Relaxed structures from a DFT study of interstitial H in a stack of amorphous HfO2 between Ti3AlC(001) electrodes

They can include metastable forms and reference structures, such as a clean host or a free molecule. Learned potentials proposed many of the starting structures, and made any amorphous part.

A periodic cell (Al24C16HHf63O126Ti56, net moment 0.6 μB), relaxed in r2SCAN:
286
Lattice="11.7866 0 0 0 11.7866 0 0.6227 -0.4848 26.7096" pbc="T T T"
Al 10.187 2.453 0.026
Ti 1.813 8.124 0.002
Al 7.434 11.078 0.014
Al 4.391 2.129 0.071
Al 1.635 10.855 0.069
Al 7.409 5.136 0.237
Al 4.549 7.984 0.165
Ti 0.068 6.66 1.811
Ti 8.946 9.594 1.771
Ti 8.934 0.804 1.929
Ti 0.059 3.701 1.922
Ti 2.977 3.671 1.859
Ti 8.989 6.714 1.935
Ti 5.944 0.704 1.957
C 1.535 2.187 1.988
C 4.484 5.125 2.036
C 10.376 5.187 1.954
Ti 2.974 6.545 2.015
C 7.469 8.107 1.964
Ti 0.097 9.589 1.988
Ti 5.994 9.566 1.999
C 4.478 11.002 1.99
C 10.387 11.063 1.993
Ti 2.988 0.672 2.057
C 7.414 2.21 2.068
Ti 8.886 3.719 2.126
C 1.551 8.082 2.076
Ti 0.075 0.726 2.21
Ti 5.916 3.63 2.157
Ti 5.989 6.607 2.203
Ti 3.071 9.491 2.201
Al 10.405 8.123 4.049
Ti 7.546 8.259 4.049
Ti 7.436 2.031 4.134
Al 4.417 2.109 4.104
Al 10.364 2.236 4.096
Ti 1.581 2.341 4.068
H 5.795 3.522 4.116
Al 1.517 5.127 4.096
Ti 4.311 5.055 4.116
Al 7.534 5.19 4.084
Ti 10.533 5.237 4.061
Ti 1.454 7.925 4.124
Al 4.506 8.062 4.101
Al 1.534 11.016 4.107
Al 7.441 11.045 4.09
Ti 10.23 11.01 4.085
Ti 4.629 11.063 4.104
Ti 5.978 6.603 5.965
Ti 3.054 9.521 6.037
Ti 3.006 0.709 6.128
Ti 11.789 0.793 6.058
C 1.533 2.197 6.105
Ti 8.96 3.636 6.133
C 10.393 5.17 6.132
Ti 8.943 6.661 6.052
C 7.427 8.097 6.117
Ti 11.831 9.562 6.111
C 7.423 2.192 6.206
Ti 5.966 3.648 6.151
C 4.501 5.122 6.205
Ti 2.995 6.549 6.212
C 1.554 8.091 6.197
Ti 5.989 9.59 6.248
C 4.476 11.013 6.205
C 10.371 11.069 6.162
Ti 5.935 0.717 6.322
Ti 3.077 3.589 6.338
Ti 11.888 3.712 6.305
Ti 8.863 9.618 6.297
Ti 8.869 0.717 6.361
Ti 11.883 6.617 6.384
Al 7.459 5.207 7.943
Al 1.489 11.075 7.949
Al 4.577 7.929 7.987
Al 1.691 5.109 8.102
Al 10.317 8.103 8.051
Al 4.431 2.017 8.213
Ti 1.521 2.073 8.159
Al 10.388 2.242 8.212
Ti 10.178 5.219 8.199
Ti 7.439 7.912 8.199
Ti 1.784 8.461 8.215
Al 7.334 11.098 8.238
Ti 7.401 2.433 8.279
Ti 4.851 5.041 8.297
Ti 4.215 10.927 8.322
Ti 10.415 10.938 8.273
O 4.09 1.115 9.917
O 1.641 5.295 9.923
Hf 11.935 6.909 9.943
O 6.718 11.197 9.953
O 1.284 2.259 10.086
O 10.547 2.628 10.059
O 10.664 5.312 10.102
Hf 3.39 6.565 10.217
O 7.418 8.088 10.24
O 4.191 10.077 10.154
O 10.215 10.788 10.242
O 7.322 2.411 10.28
O 4.738 4.959 10.61
O 1.873 8.054 10.605
Hf 6.558 6.146 10.78
Hf 9.342 8.965 10.77
O 1.357 -0.195 10.935
Hf 11.259 0.696 10.859
Hf 0.273 3.952 10.865
Hf 5.951 1.025 11.004
Hf 5.953 9.53 11.048
O 4.999 7.54 11.158
Hf 2.485 9.962 11.191
Hf 2.689 1.586 11.444
O 8.287 5.236 11.414
O 10.932 7.919 11.415
Hf 8.71 3.151 11.647
O 9.537 1.329 11.822
O 0.401 5.86 11.995
O 8.094 10.092 12.012
O 4.542 2.42 12.086
O 2.16 3.593 12.133
O 5.4 11.174 12.166
O 10.578 3.955 12.388
Hf 10.06 6.056 12.436
O 8.736 7.644 12.508
O 0.794 1.615 12.575
O 3.088 6.317 12.584
O 2.974 -0.056 12.738
O 7.141 1.065 12.66
Hf 4.128 4.307 12.673
O 10.991 11.401 12.687
O 3.668 9.196 12.758
O 1.118 9.536 12.838
O 6.184 8.693 12.914
Hf 8.964 -0.149 13.024
O 5.758 5.657 12.979
Hf 1.123 7.507 12.974
O 7.588 3.482 13.265
Hf 4.62 7.521 13.456
Hf 1.02 11.475 13.544
Hf 7.884 8.729 13.929
Hf 1.05 3.093 14.05
O 11.189 7.056 13.993
Hf 4.585 10.822 13.978
O 9.547 9.953 14.246
O 9.139 5.546 14.34
Hf 6.782 1.884 14.484
O 2.975 4.001 14.49
O 8.707 1.035 14.62
Hf 7.05 5.023 14.582
O 6.826 10.602 14.563
O 5.434 3.525 14.682
O 4.846 0.973 14.752
O 11.249 2.3 14.787
O 2.044 7.59 14.77
O 6.896 7.204 14.93
O 2.061 1.564 15.006
O 4.654 8.959 15.151
O 2.73 10.732 15.206
O 0.716 4.935 15.263
O 4.331 6.501 15.323
O 11.998 11.124 15.36
Hf 10.669 5.903 15.654
Hf 3.823 2.535 15.767
O 7.956 3.233 15.754
Hf 2.565 5.682 15.879
Hf 10.589 9.807 15.938
Hf 9.82 1.983 16.027
Hf 2.825 8.892 16.115
O 8.596 8.979 16.334
Hf 7.557 10.836 16.422
O 9.563 -0.275 16.542
O 6.797 0.923 16.465
O 10.249 4.008 16.594
O 6.624 5.262 16.632
O 11.126 7.844 16.629
Hf 5.791 7.51 16.672
Hf 1.674 0.082 16.813
O 3.484 4.323 16.988
O 9.19 6.279 17.032
O 6.165 9.657 17.239
O 2.012 7.093 17.345
O 1.374 9.821 17.289
O 11.524 1.057 17.366
O 2.257 2.064 17.427
Hf 8.407 4.44 17.399
O 4.93 2.382 17.588
O 3.661 -0.184 17.674
O 3.961 8.696 17.844
O 8.967 1.93 18.004
O 4.743 6.378 17.961
Hf 9.109 8.003 18.121
O 10.445 9.767 18.132
O 7.13 7.401 18.277
Hf 6.903 1.502 18.361
Hf 5.029 4.411 18.401
Hf 0.475 8.351 18.396
O 7.871 11.428 18.496
Hf 9.91 0.029 18.59
Hf 0.568 2.437 18.712
O 6.998 3.539 18.693
Hf 4.94 10.334 18.717
Hf 3.527 1.469 19.05
O 1.647 0.307 19.135
O 11.809 4.302 19.085
O 8.948 4.972 19.301
Hf 3.331 7.121 19.271
O 10.72 7.252 19.377
O 5.443 0.504 19.49
O 10.874 1.565 19.82
O 3.531 5.19 19.785
O 1.476 7.436 19.89
O 2.049 2.748 20.001
O 8.504 8.57 19.992
O 4.802 2.988 20.093
O 6.087 5.356 20.119
O 0.473 9.697 20.057
Hf 10.673 5.337 20.233
O 6.205 9.588 20.186
Hf 6.743 7.391 20.294
O 3.578 9.982 20.272
O 9.376 -0.363 20.645
O 7.657 1.928 20.734
Hf 7.654 4.095 20.669
O 4.694 7.624 20.688
Hf 1.856 10.986 20.933
O 3.456 0.884 21.116
Hf 9.629 1.542 21.334
O 9.672 3.69 21.428
O 8.075 6.128 21.422
Hf 8.031 10.021 21.357
Hf 4.528 4.795 21.546
Hf 11.625 8.348 21.488
Hf 5.37 1.527 21.578
O 0.84 0.748 21.809
O 11.311 6.23 21.907
Hf 4.829 9.465 21.931
Hf 1.918 2.452 21.98
O 6.184 11.322 22.068
O 6.275 3.498 22.208
O 6.872 8.406 22.264
O 9.826 8.883 22.262
O 3.736 3.147 22.497
O 0.582 3.843 22.597
O 3.055 5.653 22.619
O 1.368 7.713 22.558
O 0.649 10.108 22.598
O 5.669 6.045 22.833
O 3.2 10.563 22.756
O 10.518 1.668 23.089
Hf 7.519 6.616 23.295
O 8.359 10.699 23.282
Hf 1.123 5.826 23.401
O 4.023 8.263 23.356
Hf 10.414 3.819 23.557
O 5.13 1.349 23.652
O 8.414 4.64 23.657
Hf 12.086 0.22 23.769
O 2.172 1.53 23.892
Hf 2.073 9.018 23.917
Hf 6.886 -0.083 24.181
Hf 6.85 3.513 24.279
Hf 4.157 6.437 24.293
Hf 9.684 9.269 24.283
Hf 3.657 -0.024 24.589
O 7.724 1.757 24.595
O 4.996 4.447 24.645
O 11.297 5.315 24.581
O 5.299 10.531 24.568
Hf 3.565 2.986 24.713
O 8.449 7.684 24.682
O 11.388 8.264 24.741
O 10.694 10.934 24.678
O 2.246 4.533 24.848
O 2.197 7.089 24.802
O 1.738 10.891 24.904
O 10.344 3.09 25.359
O 11.957 1.03 25.675
Ti 10.925 4.69 26.539
Al 11.228 7.78 26.517
Ti 7.904 7.484 26.588
Ti 5.155 10.281 26.603
Ti 11.128 10.995 26.649
Ti 1.829 1.522 26.656
Ti 7.936 1.826 26.703
Al 2.102 4.61 26.691
Ti 5.396 4.691 26.679
